Relaxed structures: amorphous Al0.6Si0.4O0.38N0.88 on GaN

The learned potential PET-MAD made the insulator by melting and quenching. DFT then relaxed each cell, the stacks only partly.

A periodic stack with two interfaces, and hydrogen caps where the channel is cut (Al38Ga120H18N180O26Si25), relaxed in r2SCAN:
407
Lattice="9.5674 5.5237 0 -9.5674 5.5237 0 0 0 47.9063" pbc="T T T"
Ga 1.636 2.628 -0.004
Ga -1.544 2.741 0.021
Ga 6.399 5.591 0.145
Ga 3.227 5.507 0.253
N 1.611 4.546 0.547
N -4.743 4.632 0.631
N -1.591 4.588 0.634
N 8.002 4.622 0.632
N -0.089 7.299 0.631
N -3.183 7.376 0.592
N 3.192 7.37 0.576
N 1.65 10.071 0.62
N 0.039 1.787 0.692
N -3.189 1.894 0.682
N 4.821 4.62 0.724
N -6.334 7.348 0.679
Ga 0.001 1.83 2.606
Ga -3.191 1.861 2.602
Ga -4.774 4.613 2.565
Ga -1.599 4.609 2.566
Ga 1.576 4.591 2.582
Ga -6.372 7.359 2.601
Ga -3.181 7.361 2.552
Ga -0.018 7.354 2.558
Ga 3.188 7.392 2.573
Ga -1.579 10.124 2.593
Ga 1.607 10.117 2.562
Ga 4.795 4.595 2.652
N 0 0 3.237
N -4.784 2.762 3.237
N -1.595 2.762 3.237
N 1.595 2.762 3.237
N 4.784 2.762 3.237
N -6.378 5.524 3.237
N -3.189 5.524 3.237
N 0 5.524 3.237
N 3.189 5.524 3.237
N 6.378 5.524 3.237
N -1.595 8.286 3.237
N 1.595 8.286 3.237
Ga 0 0 5.194
Ga -4.784 2.762 5.194
Ga -1.595 2.762 5.194
Ga 1.595 2.762 5.194
Ga 4.784 2.762 5.194
Ga -6.378 5.524 5.194
Ga -3.189 5.524 5.194
Ga 0 5.524 5.194
Ga 3.189 5.524 5.194
Ga 6.378 5.524 5.194
Ga -1.595 8.286 5.194
Ga 1.595 8.286 5.194
N -3.189 1.841 5.835
N 0 1.841 5.835
N 3.189 1.841 5.835
N -7.973 4.603 5.835
N -4.784 4.603 5.835
N -1.595 4.603 5.835
N 1.595 4.603 5.835
N 4.784 4.603 5.835
N 7.973 4.603 5.835
N -3.189 7.365 5.835
N 0 7.365 5.835
N 3.189 7.365 5.835
Ga -3.189 1.841 7.791
Ga 0 1.841 7.791
Ga 3.189 1.841 7.791
Ga -7.973 4.603 7.791
Ga -4.784 4.603 7.791
Ga -1.595 4.603 7.791
Ga 1.595 4.603 7.791
Ga 4.784 4.603 7.791
Ga 7.973 4.603 7.791
Ga -3.189 7.365 7.791
Ga 0 7.365 7.791
Ga 3.189 7.365 7.791
N 0 0 8.432
N -4.784 2.762 8.432
N -1.595 2.762 8.432
N 1.595 2.762 8.432
N 4.784 2.762 8.432
N -6.378 5.524 8.432
N -3.189 5.524 8.432
N 0 5.524 8.432
N 3.189 5.524 8.432
N 6.378 5.524 8.432
N -1.595 8.286 8.432
N 1.595 8.286 8.432
Ga 0 0 10.389
Ga -4.784 2.762 10.389
Ga -1.595 2.762 10.389
Ga 1.595 2.762 10.389
Ga 4.784 2.762 10.389
Ga -6.378 5.524 10.389
Ga -3.189 5.524 10.389
Ga 0 5.524 10.389
Ga 3.189 5.524 10.389
Ga 6.378 5.524 10.389
Ga -1.595 8.286 10.389
Ga 1.595 8.286 10.389
N -3.189 1.841 11.029
N 0 1.841 11.029
N 3.189 1.841 11.029
N -7.973 4.603 11.029
N -4.784 4.603 11.029
N -1.595 4.603 11.029
N 1.595 4.603 11.029
N 4.784 4.603 11.029
N 7.973 4.603 11.029
N -3.189 7.365 11.029
N 0 7.365 11.029
N 3.189 7.365 11.029
H -3.189 1.841 12.049
H 0 1.841 12.049
H 3.189 1.841 12.049
H -7.973 4.603 12.049
H -1.595 4.603 12.049
H 4.784 4.603 12.049
H -3.189 7.365 12.049
H 0 7.365 12.049
H 3.189 7.365 12.049
H -3.189 1.841 16.009
H 0 1.841 16.009
H 3.189 1.841 16.009
H -7.973 4.603 16.009
H -1.595 4.603 16.009
H 4.784 4.603 16.009
H -3.189 7.365 16.009
H 0 7.365 16.009
H 3.189 7.365 16.009
N -3.189 1.841 17.029
N 0 1.841 17.029
N 3.189 1.841 17.029
N -7.973 4.603 17.029
N -4.784 4.603 17.029
N -1.595 4.603 17.029
N 1.595 4.603 17.029
N 4.784 4.603 17.029
N 7.973 4.603 17.029
N -3.189 7.365 17.029
N 0 7.365 17.029
N 3.189 7.365 17.029
Ga 0 0 17.669
Ga -4.784 2.762 17.669
Ga -1.595 2.762 17.669
Ga 1.595 2.762 17.669
Ga 4.784 2.762 17.669
Ga -6.378 5.524 17.669
Ga -3.189 5.524 17.669
Ga 0 5.524 17.669
Ga 3.189 5.524 17.669
Ga 6.378 5.524 17.669
Ga -1.595 8.286 17.669
Ga 1.595 8.286 17.669
N 0 0 19.626
N -4.784 2.762 19.626
N -1.595 2.762 19.626
N 1.595 2.762 19.626
N 4.784 2.762 19.626
N -6.378 5.524 19.626
N -3.189 5.524 19.626
N 0 5.524 19.626
N 3.189 5.524 19.626
N 6.378 5.524 19.626
N -1.595 8.286 19.626
N 1.595 8.286 19.626
Ga -3.189 1.841 20.266
Ga 0 1.841 20.266
Ga 3.189 1.841 20.266
Ga -7.973 4.603 20.266
Ga -4.784 4.603 20.266
Ga -1.595 4.603 20.266
Ga 1.595 4.603 20.266
Ga 4.784 4.603 20.266
Ga 7.973 4.603 20.266
Ga -3.189 7.365 20.266
Ga 0 7.365 20.266
Ga 3.189 7.365 20.266
N -3.189 1.841 22.223
N 0 1.841 22.223
N 3.189 1.841 22.223
N -7.973 4.603 22.223
N -4.784 4.603 22.223
N -1.595 4.603 22.223
N 1.595 4.603 22.223
N 4.784 4.603 22.223
N 7.973 4.603 22.223
N -3.189 7.365 22.223
N 0 7.365 22.223
N 3.189 7.365 22.223
Ga 0 0 22.863
Ga -4.784 2.762 22.863
Ga -1.595 2.762 22.863
Ga 1.595 2.762 22.863
Ga 4.784 2.762 22.863
Ga -6.378 5.524 22.863
Ga -3.189 5.524 22.863
Ga 0 5.524 22.863
Ga 3.189 5.524 22.863
Ga 6.378 5.524 22.863
Ga -1.595 8.286 22.863
Ga 1.595 8.286 22.863
N 0 0 24.82
N -4.784 2.762 24.82
N -1.595 2.762 24.82
N 1.595 2.762 24.82
N 4.784 2.762 24.82
N -6.378 5.524 24.82
N -3.189 5.524 24.82
N 0 5.524 24.82
N 3.189 5.524 24.82
N 6.378 5.524 24.82
N -1.595 8.286 24.82
N 1.595 8.286 24.82
Ga 4.776 4.606 25.444
Ga 7.969 4.6 25.447
Ga -3.19 7.369 25.443
Ga -3.188 1.845 25.458
Ga 0 1.847 25.453
Ga 3.19 1.849 25.453
Ga -7.972 4.602 25.455
Ga -4.792 4.607 25.462
Ga -1.598 4.602 25.486
Ga 1.601 4.611 25.453
Ga -0.005 7.365 25.466
Ga 3.193 7.365 25.512
N -3.2 1.862 27.416
N 0.002 1.866 27.396
N 3.184 1.88 27.407
N -4.837 4.633 27.417
N 1.612 4.646 27.377
N 4.759 4.626 27.369
N 7.951 4.606 27.384
N -3.206 7.383 27.365
N -0.023 7.364 27.423
N 1.592 10.123 27.406
N -1.628 4.597 27.471
N 3.205 7.391 27.561
Ga 1.587 2.82 28.024
Ga 4.79 2.801 28.013
Ga 6.346 5.524 27.998
Ga 9.548 5.531 28.014
Ga -6.419 5.578 28.029
Ga -1.636 8.289 28.04
Ga -1.597 2.745 28.066
Ga -4.74 2.838 28.095
Ga 0.002 5.504 28.056
Ga -3.243 5.56 28.071
Ga 1.552 8.293 28.069
Ga 3.203 5.508 28.155
O -4.086 3.131 29.92
N 0.271 5.531 29.944
N 6.243 5.487 29.92
N 9.492 5.502 29.902
O -6.833 5.841 29.895
N -3.564 5.835 29.892
O -1.521 2.372 29.963
N 1.546 2.912 29.962
N 4.83 2.866 29.977
N -1.773 8.244 30.006
O 1.187 8.496 29.95
N 3.27 5.16 30.073
Al 0.071 1.76 30.588
Al 3.123 1.976 30.601
Si 1.692 4.613 30.577
Si 4.842 4.598 30.644
Al 7.928 4.619 30.557
Si -3.326 7.414 30.565
Al -0.123 7.358 30.624
Al 1.467 10.199 30.576
Al 6.429 7.287 30.656
Si -3.983 4.552 31
Al -0.707 4.857 31.556
O -5.418 4.462 31.758
N -2.537 4.382 32.025
N -3.475 7.267 32.205
N 0.446 1.688 32.348
O 3.213 2.454 32.286
N 5.265 4.498 32.296
N 1.157 4.597 32.255
N 8.102 5.077 32.311
N -0.547 6.625 32.276
O 1.299 10.165 32.334
N 5.943 7.049 32.39
N 2.393 7.367 32.722
Si 6.551 5.514 32.948
Si 0.049 0.146 32.959
Al -2.299 6.212 33.042
Al -4.689 8.334 33.014
Si 1.066 6.36 33.082
Al 2.971 9.213 33.15
Al 1.611 2.897 33.158
Al -3.232 3.074 33.447
Al 4.067 6.894 33.494
N -4.968 3.085 34.114
N -1.808 2.717 34.578
O 6.795 5.694 34.559
O 0.575 6.232 34.604
N -0.077 0.237 34.72
N -2.6 5.672 34.71
N -7.215 4.208 34.849
N 3.679 5.605 34.769
N -4.73 8.287 34.817
N 2.011 3.16 34.903
Si -1.597 1.144 35.226
Si 3.586 3.875 35.227
Al -1.552 4.321 35.34
Al -3.87 6.796 35.542
Si -8.437 4.961 35.608
Al -5.611 3.7 35.759
Al 0.132 6.453 36.262
Si 3.278 6.128 36.375
Al 1.361 3.461 36.587
N -5.159 5.469 36.58
N -0.317 4.547 36.681
O -1.605 1.18 36.819
N 3.288 4.42 36.885
N 4.062 7.575 36.887
N -0.511 8.153 37.042
O 1.714 6.444 37.08
N -2.959 6.976 37.158
N -8.233 4.912 37.316
Si -3.958 5.817 37.798
Al -6.617 5.993 37.877
Si 0.615 9.036 37.95
N 2.069 2.185 38.093
Si -1.748 7.599 38.191
Al -1.253 4.529 38.364
Al -1.896 1.548 38.475
Al 3.285 3.552 38.454
N -3.091 4.578 38.611
Si 4.365 7.642 38.577
O -0.696 6.199 38.786
Al 1.28 6.39 38.909
O -0.688 2.911 38.994
N -5.752 3.695 39.142
N 5.925 7.203 39.141
N -4.997 6.258 39.201
N 1.011 8.257 39.331
O 8.058 5.63 39.427
N -2.546 8.458 39.41
N 1.809 4.56 39.506
N 3.214 6.73 39.626
Al 1.03 2.82 39.672
Si -4.444 4.604 39.718
N 4.528 3.991 39.804
Al 6.455 4.649 39.845
Al -4.05 7.656 40.212
Al 2.533 8.486 40.229
Si 3.264 5.128 40.296
Al -3.449 2.096 40.935
Al 8.383 5.948 41.155
O 1.341 2.168 41.288
N -4.058 4.004 41.266
O -1.68 2.21 41.445
N 6.571 5.537 41.538
O 0.283 10.608 41.483
O -3.679 6.849 41.686
O 3.163 5.307 41.901
N 2.557 8.83 42.137
Si -5.234 3.555 42.519
Al -3.435 5.384 42.544
N 4.742 7.363 42.498
Si 1.118 10.021 42.739
Al 2.907 6.938 42.81
Si 1.574 2.053 42.93
Si 5.871 6.091 42.961
Al -1.478 2.938 43.053
N -2.002 4.631 43.432
N 3.022 2.736 43.54
Al 3.335 4.494 43.551
N -4.84 4.709 43.643
N -7.933 5.892 43.619
O 0.155 9.101 43.598
N 0.18 2.725 43.709
O 6.932 7.028 43.84
O 5.219 4.869 43.87
N 2.41 5.93 44.2
O -0.853 6.806 44.559
Si -1.658 5.391 44.915
Al 0.921 6.268 45.113
Al -0.406 8.52 45.126
Al 3.428 2.182 45.243
Si -4.653 4.66 45.332
Si 0.072 2.995 45.391
Si -7.898 5.913 45.36
Al 5.984 4.179 45.457
Al -3.044 1.926 45.558
N -0.095 4.776 45.816
N -3.148 5.503 45.848
N -4.503 3.041 45.945
N -6.173 5.689 45.905
O -1.976 8.933 45.92
N 1.562 2.142 45.982
N -1.379 2.429 46.086
N 4.627 3.187 46.075
N 0.99 7.811 46.071
O 0.435 10.665 46.065
O 6.172 5.788 46.201
Ga -4.767 2.814 47.807
Ga -0.029 5.446 47.778
Ga -3.146 5.531 47.784
Ga 1.526 8.222 47.765
Ga -1.63 8.327 47.842
Ga 4.786 2.783 47.886
Ga -6.324 5.521 47.892
Ga 0.057 11.01 47.894

A periodic stack with two interfaces, and hydrogen caps where the channel is cut (Al38Ga120H18N180O26Si25), relaxed in r2SCAN:
407
Lattice="9.5674 5.5237 0 -9.5674 5.5237 0 0 0 47.5917" pbc="T T T"
Ga 0.009 0.009 0.042
Ga -1.555 2.802 0.029
Ga -6.354 5.542 0.115
Ga 0.021 5.567 0.116
Ga 1.619 8.308 0.06
Ga 3.211 5.554 0.314
N 4.831 4.621 0.545
N 6.428 7.331 0.525
N 3.205 1.886 0.582
N -4.73 4.624 0.602
N -3.156 7.409 0.588
N 0.012 1.874 0.67
N -7.931 4.627 0.698
N -1.606 4.646 0.661
N 1.629 4.6 0.686
N 0.038 7.389 0.724
N 3.265 7.402 0.661
N -1.562 10.115 0.685
Ga -3.183 7.366 2.546
Ga 6.384 7.353 2.529
Ga -0.001 1.845 2.596
Ga 3.191 1.857 2.562
Ga -7.973 4.61 2.62
Ga -4.767 4.606 2.564
Ga -1.61 4.611 2.595
Ga 1.587 4.589 2.638
Ga 4.817 4.591 2.568
Ga -0.003 7.375 2.632
Ga 3.202 7.39 2.623
Ga -1.593 10.124 2.593
N 0 0 3.237
N -4.784 2.762 3.237
N -1.595 2.762 3.237
N 1.595 2.762 3.237
N 4.784 2.762 3.237
N -6.378 5.524 3.237
N -3.189 5.524 3.237
N 0 5.524 3.237
N 3.189 5.524 3.237
N 6.378 5.524 3.237
N -1.595 8.286 3.237
N 1.595 8.286 3.237
Ga 0 0 5.194
Ga -4.784 2.762 5.194
Ga -1.595 2.762 5.194
Ga 1.595 2.762 5.194
Ga 4.784 2.762 5.194
Ga -6.378 5.524 5.194
Ga -3.189 5.524 5.194
Ga 0 5.524 5.194
Ga 3.189 5.524 5.194
Ga 6.378 5.524 5.194
Ga -1.595 8.286 5.194
Ga 1.595 8.286 5.194
N -3.189 1.841 5.835
N 0 1.841 5.835
N 3.189 1.841 5.835
N -7.973 4.603 5.835
N -4.784 4.603 5.835
N -1.595 4.603 5.835
N 1.595 4.603 5.835
N 4.784 4.603 5.835
N 7.973 4.603 5.835
N -3.189 7.365 5.835
N 0 7.365 5.835
N 3.189 7.365 5.835
Ga -3.189 1.841 7.791
Ga 0 1.841 7.791
Ga 3.189 1.841 7.791
Ga -7.973 4.603 7.791
Ga -4.784 4.603 7.791
Ga -1.595 4.603 7.791
Ga 1.595 4.603 7.791
Ga 4.784 4.603 7.791
Ga 7.973 4.603 7.791
Ga -3.189 7.365 7.791
Ga 0 7.365 7.791
Ga 3.189 7.365 7.791
N 0 0 8.432
N -4.784 2.762 8.432
N -1.595 2.762 8.432
N 1.595 2.762 8.432
N 4.784 2.762 8.432
N -6.378 5.524 8.432
N -3.189 5.524 8.432
N 0 5.524 8.432
N 3.189 5.524 8.432
N 6.378 5.524 8.432
N -1.595 8.286 8.432
N 1.595 8.286 8.432
Ga 0 0 10.389
Ga -4.784 2.762 10.389
Ga -1.595 2.762 10.389
Ga 1.595 2.762 10.389
Ga 4.784 2.762 10.389
Ga -6.378 5.524 10.389
Ga -3.189 5.524 10.389
Ga 0 5.524 10.389
Ga 3.189 5.524 10.389
Ga 6.378 5.524 10.389
Ga -1.595 8.286 10.389
Ga 1.595 8.286 10.389
N -3.189 1.841 11.029
N 0 1.841 11.029
N 3.189 1.841 11.029
N -7.973 4.603 11.029
N -4.784 4.603 11.029
N -1.595 4.603 11.029
N 1.595 4.603 11.029
N 4.784 4.603 11.029
N 7.973 4.603 11.029
N -3.189 7.365 11.029
N 0 7.365 11.029
N 3.189 7.365 11.029
H -3.189 1.841 12.049
H 0 1.841 12.049
H 3.189 1.841 12.049
H -7.973 4.603 12.049
H -1.595 4.603 12.049
H 4.784 4.603 12.049
H -3.189 7.365 12.049
H 0 7.365 12.049
H 3.189 7.365 12.049
H -3.189 1.841 16.009
H 0 1.841 16.009
H 3.189 1.841 16.009
H -7.973 4.603 16.009
H -1.595 4.603 16.009
H 4.784 4.603 16.009
H -3.189 7.365 16.009
H 0 7.365 16.009
H 3.189 7.365 16.009
N -3.189 1.841 17.029
N 0 1.841 17.029
N 3.189 1.841 17.029
N -7.973 4.603 17.029
N -4.784 4.603 17.029
N -1.595 4.603 17.029
N 1.595 4.603 17.029
N 4.784 4.603 17.029
N 7.973 4.603 17.029
N -3.189 7.365 17.029
N 0 7.365 17.029
N 3.189 7.365 17.029
Ga 0 0 17.669
Ga -4.784 2.762 17.669
Ga -1.595 2.762 17.669
Ga 1.595 2.762 17.669
Ga 4.784 2.762 17.669
Ga -6.378 5.524 17.669
Ga -3.189 5.524 17.669
Ga 0 5.524 17.669
Ga 3.189 5.524 17.669
Ga 6.378 5.524 17.669
Ga -1.595 8.286 17.669
Ga 1.595 8.286 17.669
N 0 0 19.626
N -4.784 2.762 19.626
N -1.595 2.762 19.626
N 1.595 2.762 19.626
N 4.784 2.762 19.626
N -6.378 5.524 19.626
N -3.189 5.524 19.626
N 0 5.524 19.626
N 3.189 5.524 19.626
N 6.378 5.524 19.626
N -1.595 8.286 19.626
N 1.595 8.286 19.626
Ga -3.189 1.841 20.266
Ga 0 1.841 20.266
Ga 3.189 1.841 20.266
Ga -7.973 4.603 20.266
Ga -4.784 4.603 20.266
Ga -1.595 4.603 20.266
Ga 1.595 4.603 20.266
Ga 4.784 4.603 20.266
Ga 7.973 4.603 20.266
Ga -3.189 7.365 20.266
Ga 0 7.365 20.266
Ga 3.189 7.365 20.266
N -3.189 1.841 22.223
N 0 1.841 22.223
N 3.189 1.841 22.223
N -7.973 4.603 22.223
N -4.784 4.603 22.223
N -1.595 4.603 22.223
N 1.595 4.603 22.223
N 4.784 4.603 22.223
N 7.973 4.603 22.223
N -3.189 7.365 22.223
N 0 7.365 22.223
N 3.189 7.365 22.223
Ga 0 0 22.863
Ga -4.784 2.762 22.863
Ga -1.595 2.762 22.863
Ga 1.595 2.762 22.863
Ga 4.784 2.762 22.863
Ga -6.378 5.524 22.863
Ga -3.189 5.524 22.863
Ga 0 5.524 22.863
Ga 3.189 5.524 22.863
Ga 6.378 5.524 22.863
Ga -1.595 8.286 22.863
Ga 1.595 8.286 22.863
N 0 0 24.82
N -4.784 2.762 24.82
N -1.595 2.762 24.82
N 1.595 2.762 24.82
N 4.784 2.762 24.82
N -6.378 5.524 24.82
N -3.189 5.524 24.82
N 0 5.524 24.82
N 3.189 5.524 24.82
N 6.378 5.524 24.82
N -1.595 8.286 24.82
N 1.595 8.286 24.82
Ga -0.001 1.842 25.431
Ga -1.611 4.599 25.45
Ga 1.603 4.604 25.419
Ga 4.776 4.596 25.43
Ga -3.193 7.369 25.434
Ga 6.364 7.352 25.444
Ga 3.175 1.837 25.517
Ga -7.973 4.607 25.454
Ga -4.769 4.617 25.513
Ga -0.002 7.375 25.475
Ga 3.179 7.375 25.526
Ga -1.593 10.106 25.528
N -0.051 1.863 27.336
N 1.586 4.627 27.336
N 4.72 4.554 27.333
N -3.237 7.379 27.324
N -8.001 4.62 27.364
N 6.329 7.288 27.367
N 3.101 1.826 27.548
N -1.625 4.563 27.451
N -4.717 4.655 27.486
N -0.019 7.318 27.454
N 3.138 7.404 27.532
N -1.596 10.024 27.548
Ga -1.669 2.694 27.93
Ga -0.013 5.463 27.894
Ga 6.307 5.412 28.022
Ga -4.798 8.261 28.012
Ga -0.013 0.034 28.062
Ga -4.763 2.784 28.121
Ga 1.476 2.832 28.091
Ga -6.403 5.43 28.106
Ga 3.179 5.505 28.059
Ga 1.491 8.374 28.146
Ga -3.088 5.636 28.18
Ga -1.643 8.084 28.216
N -2.128 6.661 29.71
N 0.391 0.592 29.833
O -1.752 2.153 29.839
N 0.644 3.496 29.795
N -4.343 2.822 29.943
N 3.09 4.899 29.865
N 5.857 5.458 29.87
N 0.883 8.909 29.923
N -4.591 8.238 29.974
N -6.463 5.106 30.05
Si -0.141 2.097 30.443
Si 6.221 7.068 30.406
Si 4.61 4.389 30.506
Si 1.598 4.685 30.638
Si -8.165 4.962 30.622
O 0.67 6.142 30.616
Al -5.733 6.717 30.68
Si -3.291 7.305 30.838
Al -5.53 3.638 31.064
Si 1.197 7.739 31.104
O -4.266 6.077 31.324
O 2.559 2.112 31.36
N 2.762 7.85 31.581
Al -1.094 6.376 31.81
N 6.485 6.839 32.027
N -0.066 2.091 32.2
N 4.496 4.236 32.237
N -2.379 7.792 32.152
O 1.795 4.526 32.258
N -8.138 5.274 32.294
O 0.045 7.843 32.298
Si 1.623 1.391 32.55
Al -1.434 0.915 32.826
O -4.921 3.487 32.86
Si 3.029 3.755 33.034
Al 5.763 5.326 32.998
Si -1.335 8.692 33.129
N -1.146 5.172 33.189
Al 3.376 7.727 33.223
Al -3.619 2.414 33.423
N 7.586 4.78 33.4
Al -0.68 3.44 33.522
N 2.337 2.339 33.792
N 4.736 6.612 34.018
N -1.976 2.09 34.153
O 2.267 6.96 34.495
O 3.277 4.443 34.635
N -0.784 8.481 34.714
Al -1.359 5.463 35.031
Si 3.56 6.02 35.083
N -0.565 3.637 35.402
Al 0.695 7.619 35.377
Al -1.524 10.116 35.384
Al 2.914 2.61 35.503
Si -1.433 2.162 35.794
O 6.293 4.982 35.957
O -5.371 7.142 35.989
O -2.787 5.567 36.11
N -0.641 0.634 36.233
N -0.062 6.186 36.304
O 1.677 8.586 36.398
O 3.984 6.257 36.62
Al 0.376 4.331 36.73
N -2.79 2.53 36.809
N 1.931 3.375 36.829
Al 5.781 6.528 36.856
Al -4.087 6.591 36.967
Al -2.686 4.264 37.432
O -1.429 9.553 37.363
Al 6.324 4.072 37.52
Si -0.389 10.782 37.729
Si -0.528 6.344 38.019
Si 1.812 8.563 37.978
O -4.147 5.154 38.13
N -3.707 7.992 38.097
N -0.793 4.563 38.243
Si 2.237 3.428 38.421
N 5.738 5.628 38.535
N 1 10.064 38.472
O 0.899 7.122 38.553
N 3.232 8.042 38.768
Al 3.933 6.254 38.927
O 2.886 4.782 38.984
O 8.419 6.171 39.031
N -1.568 6.695 39.31
N 1.514 2.606 39.625
Si -2.898 7.732 39.599
Al -4.734 5.341 39.8
Si 6.861 5.526 39.858
Al -0.069 1.771 40.062
Al -0.969 4.995 40.192
Al 1.624 6.861 40.297
N -2.478 9.375 40.344
Al 1.425 10.14 40.259
Al 3.71 8.578 40.524
N -6.359 4.942 40.648
N -3.948 3.813 40.733
N -3.949 6.825 40.685
N 3.59 6.642 40.85
Al 2.099 3.842 41.024
N 0.788 5.328 40.983
O 0.284 0.292 41.108
N -1.142 3.017 41.082
N 1.361 8.496 41.057
N 6.486 6.464 41.209
Si -2.893 2.65 41.535
N 3.896 3.899 41.622
Si 4.332 5.518 41.924
O -1.758 5.567 41.878
Al -3.511 5.302 42.041
Al -4.678 7.86 42.092
Al -2.15 9.403 42.161
O 1.367 2.844 42.267
Si -0.185 2.922 42.543
Al -6.365 5.119 42.535
Al -0.131 5.774 42.545
Si 0.145 0.19 42.776
Al 1.565 8.306 42.807
N -4.924 6.149 43.081
N -3.241 3.201 43.181
O -0.592 1.574 43.328
N -3.321 8.559 43.256
N 3.268 8.833 43.317
N -0.89 10.009 43.306
N -7.885 5.664 43.411
N 0.46 7.107 43.539
O -0.298 4.214 43.609
N 4.66 5.865 43.554
Al 4.798 7.713 43.816
Al 5.405 4.353 44.447
Al -3.095 3.908 44.906
Al -5.017 6.404 44.919
Al -2.839 7.619 44.898
Al 1.315 0.955 45.03
Al 3.059 9.169 45.134
Si -1.194 10.04 45.06
Si 0.351 7.228 45.207
Si 0.026 3.979 45.266
N -3.287 5.744 45.456
N -4.633 8.188 45.504
N 1.192 2.774 45.627
N -4.718 3.045 45.567
N 6.772 4.957 45.557
N -1.172 8.221 45.608
O -1.515 3.376 45.741
O -6.469 5.544 45.717
N 0.177 5.59 45.833
N 1.683 8.151 45.794
N 0.019 10.971 45.787
Ga 4.812 2.783 47.412
Ga 6.498 5.462 47.371
Ga -4.712 2.768 47.459
Ga 1.587 2.786 47.51
Ga -3.154 5.595 47.45
Ga -1.513 8.306 47.585
